Relaxed point defects in ScErNi (Pm)

Each is one defect in a periodic cell, named by the atoms that it adds and removes. Nearby atoms may have rearranged, and its site needn't be the most stable one. Unless it was free, the lattice is the bulk crystal's, which may come from another functional.

One interstitial H atom (Er8HNi8Sc8), relaxed in r2SCAN with the lattice free:
25
Lattice="-0.0467 -4.6312 -8.1279 6.4641 0 -8.0813 0.0467 -4.6312 8.128" pbc="T T T"
Ni 4.696 -4.637 -11.422
Er 6.332 -6.947 -9.388
Er 6.332 -2.326 -9.388
Ni 1.572 -4.637 -8.796
Sc 4.098 -4.637 -8.653
Ni 4.811 -6.943 -7.363
Ni 4.811 -2.33 -7.363
Sc 0.078 -4.637 -6.819
Sc 3.314 -4.637 -5.475
Ni 1.75 -6.956 -4.805
Er 5.531 -7.001 -4.787
H 5.459 -4.637 -4.782
Ni 1.75 -2.317 -4.805
Er 5.531 -2.272 -4.787
Er 0.932 -4.637 -3.379
Ni 4.735 -4.637 -3.235
Er 3.149 -6.99 -2.563
Er 3.149 -2.283 -2.563
Ni 1.605 -4.637 -0.647
Sc 4.131 -4.637 -0.58
Sc 2.31 -6.947 0.761
Sc 2.31 -2.326 0.761
Sc 0.129 -4.637 1.327
Sc 3.334 -4.637 2.658
Er 0.93 -4.637 4.748
